Relaxed surfaces of AlBi2Cs3 (P21/c)

Miller indices refer to the conventional cell with roughly a = 11.1 Å, b = 8.1 Å, c = 13.9 Å, beta = 116.8°. A slab's termination, or an adsorbate's site, needn't be the most stable one. Unless it was free, the lattice is the bulk crystal's, which may come from another functional.

A (100) slab (8 Al, 16 Bi and 24 Cs atoms), relaxed in r2SCAN+rVV10:
48
Lattice="8.0354 0 0 0 13.9034 0 0 0 35.5283" pbc="T T F"
Cs 6.557 1.408 8.381
Cs 5.497 8.359 8.381
Cs 1.97 4.648 9.214
Cs 2.047 11.599 9.214
Bi 6.068 4.841 9.701
Bi 5.985 11.792 9.701
Bi 1.184 1.073 11.179
Bi 2.834 8.025 11.179
Al 4.827 6.196 11.578
Al 7.226 13.147 11.578
Cs 4.665 2.136 12.453
Cs 7.388 9.087 12.453
Cs 0.686 4.769 13.052
Cs 3.332 11.72 13.052
Al 0.904 0.69 13.867
Al 3.114 7.642 13.867
Bi 5.246 5.99 14.255
Bi 6.807 12.942 14.255
Bi 2.347 1.756 15.787
Bi 1.671 8.708 15.787
Cs 6.326 2.66 16.005
Cs 5.727 9.611 16.005
Cs 3.076 5.271 17.284
Cs 0.942 12.222 17.284
Cs 7.093 6.614 18.245
Cs 4.96 13.566 18.245
Cs 1.709 2.274 19.523
Cs 2.308 9.225 19.523
Bi 5.689 3.177 19.741
Bi 6.364 10.129 19.741
Bi 1.229 5.895 21.273
Bi 2.789 12.846 21.273
Al 7.132 4.243 21.661
Al 4.921 11.195 21.661
Cs 7.35 0.165 22.477
Cs 4.703 7.116 22.477
Cs 3.37 2.798 23.075
Cs 0.648 9.749 23.075
Al 0.81 5.689 23.95
Al 3.208 12.641 23.95
Bi 6.851 3.86 24.349
Bi 5.202 10.812 24.349
Bi 1.967 0.093 25.827
Bi 2.05 7.044 25.827
Cs 6.065 0.286 26.314
Cs 5.988 7.237 26.314
Cs 1.479 3.526 27.147
Cs 2.539 10.477 27.147

A (011) slab (8 Al, 16 Bi and 24 Cs atoms), relaxed in r2SCAN+rVV10:
48
Lattice="11.1948 0 0 5.0678 14.8436 0 0 0 28.7493" pbc="T T F"
Cs 7.943 1.965 7.953
Cs 9.841 8.561 8.065
Bi 11.523 13.287 8.891
Cs 3.973 4.327 8.986
Bi 7.308 11.234 9.242
Bi 7.467 5.687 9.294
Cs 4.903 8.513 9.816
Cs 2.575 0.371 9.925
Cs 15.146 13.151 9.866
Al 9.845 4.846 10.046
Al 9.573 12.265 10.285
Bi 12.093 6.337 10.507
Bi 10.312 2.282 10.932
Al 12.472 3.823 11.545
Cs 12.241 10.078 11.869
Al 6.852 11.409 11.913
Cs 6.517 0.383 12.232
Cs 8.822 8.192 12.642
Bi 3.412 2.964 12.832
Cs 7.147 4.12 12.927
Bi 9.148 12.397 13.006
Bi 4.589 10.828 13.149
Cs 3.386 6.885 13.493
Cs 0.5 0.06 13.879
Cs 10.695 4.29 14.87
Cs 12.877 12.309 15.256
Bi 11.674 8.365 15.6
Bi 7.114 6.797 15.743
Cs 4.047 0.23 15.822
Bi 7.783 1.386 15.918
Cs 7.441 11.001 16.107
Cs 4.678 3.966 16.517
Al 9.41 7.784 16.836
Cs 4.022 9.115 16.88
Al 9.918 0.527 17.205
Bi 0.882 2.068 17.818
Bi 15.365 12.856 18.242
Al 6.69 6.928 18.464
Al 6.418 14.347 18.703
Cs 8.62 3.979 18.825
Cs 12.312 6.042 18.884
Cs 11.36 10.68 18.934
Bi 8.954 7.96 19.508
Bi 8.796 13.506 19.455
Cs 7.222 0.023 19.764
Bi 4.74 5.907 19.858
Cs 6.422 10.633 20.684
Cs 3.252 2.385 20.796

A (001) slab (4 Al, 8 Bi and 12 Cs atoms), relaxed in r2SCAN+rVV10 with the first 8 atoms held:
24
Lattice="8.0354 0 0 0 11.1948 0 0 0 29.6522" pbc="T T F"
Cs 1.695 7.088 12.662
Bi 6.787 0.959 13.226
Cs 3.347 10.526 13.803
Cs 4.953 4.789 14.43
Cs 0.935 3.342 15.222
Cs 7.365 8.8 15.849
Bi 2.769 7.172 16.426
Cs 5.713 1.043 16.99
Cs 0.275 6.928 9.055
Cs 4.434 0.306 9.745
Bi 0.902 10.397 9.9
Cs 6.038 3.971 10.66
Bi 2.252 3.594 11.328
Al 0.8 1.406 11.466
Al 7.076 9.849 11.784
Bi 5.71 7.617 11.999
Bi 1.693 0.514 17.653
Al 3.058 9.477 17.868
Al 4.818 6.725 18.186
Bi 6.27 4.537 18.324
Cs 2.02 4.16 18.992
Bi 4.919 8.929 19.752
Cs 0.416 7.825 19.907
Cs 4.292 1.204 20.597

A (010) slab (8 Al, 16 Bi and 24 Cs atoms), relaxed in r2SCAN+rVV10:
48
Lattice="11.1948 0 0 5.0678 12.4806 0 0 0 33.1715" pbc="T T F"
Cs 8.8 12.035 8.358
Bi 7.261 0.034 8.833
Cs 13.083 8.777 9.233
Bi 0.603 1.434 9.418
Cs 9.016 3.927 9.719
Al 14.752 12.283 9.779
Cs 3.255 3.343 11.067
Al 6.306 12.315 11.492
Cs 7.839 8.796 11.724
Bi 15.443 10.52 11.779
Bi 11.652 6.045 11.946
Cs 7.044 1.037 12.473
Bi 3.358 0.001 13.078
Bi 7.175 4.869 13.106
Cs 3.922 7.003 13.102
Cs 11.623 9.85 13.348
Al 9.558 6.134 13.507
Cs 10.681 2.046 13.903
Cs 5.685 10.438 15.337
Al 6.9 6.412 15.359
Cs 4.885 2.803 15.525
Bi 9.22 7.787 15.666
Bi 7.844 0.28 16.243
Cs 12.309 5.284 16.287
Bi 4.781 6.52 16.928
Cs 9.245 11.524 16.885
Bi 1.088 1.547 17.506
Cs 13.016 9.044 17.647
Al 9.964 0.172 17.812
Cs 8.748 4.197 17.835
Cs 7.617 8.286 19.268
Al 6.494 12.375 19.664
Cs 3.491 3.61 19.823
Cs 6.985 0.763 20.07
Bi 11.49 6.242 20.093
Bi 15.306 11.109 20.066
Cs 3.98 7.277 20.699
Bi 8.588 12.285 21.225
Cs 10.903 2.555 21.447
Bi 7.312 4.279 21.393
Al 9.369 6.074 21.68
Cs 11.386 9.584 22.104
Al 6.62 6.042 23.392
Cs 5.952 10.167 23.453
Bi 8.734 7.674 23.754
Cs 4.952 2.537 23.938
Bi 4.197 6.275 24.338
Cs 11.864 5.795 24.814
